Relaxed surfaces of LuFe4P2 (P42/mnm)

Miller indices refer to the conventional cell with roughly a = 7.1 Å, c = 3.7 Å. A slab's termination, or an adsorbate's site, needn't be the most stable one. Unless it was free, the lattice is the bulk crystal's, which may come from another functional.

A (221) slab (48 Fe, 12 Lu and 24 P atoms, net moment 124.2 μB), relaxed in r2SCAN with the first 30 atoms held:
84
Lattice="10.2806 0 0 5.1403 8.7969 0 0 0 27.4404" pbc="T T F"
P 5.14 3.069 11.477
Lu 10.281 7.242 11.791
P 10.281 2.617 12.105
Fe 8.969 4.518 12.52
Fe 11.592 4.518 12.52
Fe 2.183 2.108 12.813
Fe 8.098 2.108 12.813
Lu 5.14 8.69 12.834
P 8.097 8.69 12.834
P 12.464 8.69 12.834
Fe 7.323 6.475 12.856
Fe 13.238 6.475 12.856
Fe 3.829 4.065 13.149
Fe 6.452 4.065 13.149
P 5.14 5.966 13.563
Lu 5.14 1.341 13.877
P 10.281 5.514 14.191
Fe 8.969 7.415 14.606
Fe 11.592 7.415 14.606
Fe 2.183 0.575 14.941
Fe 8.098 0.575 14.941
P 2.957 2.79 14.92
P 7.324 2.79 14.92
Lu 10.281 2.79 14.92
Fe 8.098 5.004 14.899
Fe 12.463 5.004 14.899
Fe 6.452 6.962 15.235
Fe 14.11 6.962 15.235
P 10.281 0.066 15.649
Lu 5.14 4.238 15.963
Lu 10.281 1.329 7.853
P 5.14 5.623 7.888
P 2.127 2.985 8.447
P 8.154 2.985 8.447
Fe 6.447 7.468 8.531
Fe 14.115 7.468 8.531
Fe 7.322 5.169 8.649
Fe 13.24 5.169 8.649
Lu 5.14 3.004 8.698
Fe 2.876 0.799 8.793
Fe 7.405 0.799 8.793
P 5.14 0.295 8.937
Fe 8.936 7.236 9.116
Fe 11.626 7.236 9.116
Lu 10.281 4.369 9.727
P 5.14 8.566 10.096
Fe 1.326 1.678 10.429
Fe 8.955 1.678 10.429
Fe 2.951 3.556 10.702
Fe 7.329 3.556 10.702
Lu 5.14 5.779 10.773
P 8.098 5.804 10.754
P 12.463 5.804 10.754
Fe 7.305 8.014 10.782
Fe 13.257 8.014 10.782
Fe 3.879 1.101 10.994
Fe 6.402 1.101 10.994
P 10.281 8.46 16.26
Fe 3.864 1.6 16.802
Fe 6.417 1.6 16.802
Fe 2.162 3.477 16.972
Fe 8.119 3.477 16.972
P 7.311 5.693 16.991
Lu 10.281 5.709 16.969
P 13.25 5.693 16.991
Fe 8.099 7.925 16.992
Fe 12.462 7.925 16.992
Fe 1.334 1.032 17.374
Fe 8.947 1.032 17.374
P 10.281 2.911 17.707
Lu 5.14 7.174 18.073
Fe 3.807 4.259 18.625
Fe 6.474 4.259 18.625
P 5.14 2.412 18.858
Fe 2.906 1.906 19.009
Fe 7.374 1.906 19.009
Fe 8.114 6.312 19.074
Fe 12.448 6.312 19.074
Lu 10.281 8.489 19.054
Fe 8.919 4.045 19.194
Fe 11.642 4.045 19.194
P 7.372 8.494 19.197
P 13.19 8.494 19.197
P 10.281 5.849 19.852

A (211) slab (40 Fe, 10 Lu and 20 P atoms, net moment 102.7 μB), relaxed in r2SCAN:
70
Lattice="8.0986 0 0 -3.1464 9.6907 0 0 0 26.4386" pbc="T T F"
Fe 4.675 0.75 7.745
P 3.425 2.708 7.668
P -0.511 2.276 8.06
Fe 2.642 8.184 8.097
P 0.445 8.447 8.245
Fe 1.386 3.645 8.275
Lu 1.614 0.578 8.439
Lu 4.14 5.272 8.525
Fe -0.88 4.529 8.598
Fe 1.062 6.227 8.629
Fe -1.298 7.064 8.72
P 4.754 8.014 8.893
Fe 5.476 2.609 8.999
Fe 6.791 0.387 9.24
Fe 3.118 2.678 10.036
Fe 4.413 0.388 10.099
P 1.986 4.759 10.201
P 5.977 4.312 10.522
Fe -0.139 5.633 10.665
Fe -0.316 8.181 10.653
Lu 0.098 2.558 10.848
Fe 5.599 6.615 10.785
Lu 2.661 7.429 10.88
Fe -2.78 9.125 10.99
P 2.306 0.758 11.143
P 6.347 0.405 11.53
Fe 3.908 4.702 11.471
Fe 5.185 2.439 11.651
Fe 1.53 4.817 12.483
P 0.443 6.895 12.506
Fe 2.809 2.558 12.577
P 4.493 6.481 12.868
Fe -1.662 7.786 12.933
Fe 1.137 0.633 13.191
Lu -1.457 4.689 13.219
Fe 4.048 8.745 13.248
Lu 1.019 9.534 13.219
Fe 6.846 1.591 13.506
P 0.691 2.897 13.57
P 4.741 2.483 13.933
Fe 2.375 6.82 13.862
Fe 3.655 4.561 13.955
Fe -0.001 6.939 14.787
P -1.162 8.973 14.908
Fe 1.276 4.675 14.967
P 2.879 8.62 15.296
Fe 7.964 0.252 15.448
Lu 2.523 1.948 15.559
Lu 5.087 6.82 15.591
Fe -0.415 2.762 15.654
Fe 5.501 1.196 15.786
Fe 5.323 3.744 15.773
P -0.792 5.066 15.917
P 3.199 4.618 16.237
Fe 0.771 8.989 16.339
Fe 2.066 6.7 16.402
Fe -1.607 8.99 17.198
Fe -0.292 6.768 17.44
P 0.431 1.363 17.546
Fe 6.483 2.314 17.719
Fe 4.122 3.15 17.809
Fe 6.065 4.849 17.84
Lu 1.045 4.106 17.914
Lu 3.57 8.799 18
P 4.74 0.931 18.194
Fe 3.799 5.733 18.163
Fe 2.543 1.194 18.342
P 5.696 7.101 18.379
Fe 0.51 8.628 18.693
P 1.76 6.669 18.771

A (201) slab (40 Fe, 10 Lu and 20 P atoms, net moment 104 μB), relaxed in r2SCAN:
70
Lattice="7.2695 0 0 0 10.1887 0 0 0 27.6159" pbc="T T F"
Fe 4.669 3.099 7.758
P 5.212 5.357 7.819
Fe 4.236 0.521 7.902
Lu 3.63 7.614 8.243
P 2.119 9.896 8.207
Fe 2.527 2.038 8.547
Fe 3.085 4.615 8.748
P 5.983 1.531 8.862
Fe 6.598 6.879 8.951
Fe 6.033 9.4 9.12
Lu 0.013 3.842 9.361
P 1.5 6.179 9.375
Fe 0.672 0.735 9.737
Fe 1.111 8.463 9.792
Fe 4.285 2.823 10.141
Fe 4.846 5.433 10.219
P 5.131 7.753 10.526
Lu 3.556 10.079 10.7
P 2.058 2.306 10.809
Fe 2.451 4.609 11.058
Fe 2.966 7.065 11.069
Fe 6.118 1.525 11.322
Fe 6.649 9.246 11.476
P 5.727 3.853 11.706
Lu 0.005 6.264 11.904
P 1.533 8.612 12.125
Fe 1.15 0.746 12.335
Fe 0.604 3.259 12.35
Fe 4.266 5.415 12.698
Fe 4.775 7.952 12.81
P 5.195 0.068 12.977
Lu 3.646 2.413 13.141
P 2.094 4.77 13.347
Fe 2.473 7.058 13.602
Fe 3.029 9.595 13.643
Fe 6.664 1.567 13.973
Fe 6.108 4.104 14.014
P 5.729 6.392 14.269
Lu 0.012 8.749 14.475
P 1.56 0.905 14.639
Fe 1.14 3.21 14.806
Fe 0.632 5.747 14.918
Fe 4.785 0.228 15.281
Fe 4.238 7.903 15.266
P 5.168 2.55 15.49
Lu 3.64 4.898 15.712
P 2.092 7.309 15.91
Fe 3.014 1.916 16.139
Fe 2.483 9.637 16.294
Fe 6.601 4.097 16.547
Fe 6.086 6.553 16.558
P 5.692 8.856 16.807
Lu 7.191 1.083 16.915
P 1.496 3.409 17.09
Fe 1.211 5.729 17.397
Fe 0.65 8.339 17.475
Fe 4.745 2.699 17.823
Fe 4.307 0.239 17.879
P 5.135 4.983 18.241
Lu 3.647 7.32 18.255
Fe 2.398 1.762 18.496
Fe 2.963 4.283 18.664
P 2.348 9.631 18.754
Fe 6.72 6.547 18.868
Fe 6.162 9.124 19.068
P 5.754 1.266 19.409
Lu 7.265 3.548 19.373
Fe 0.601 0.452 19.714
P 1.578 5.805 19.797
Fe 1.035 8.063 19.858
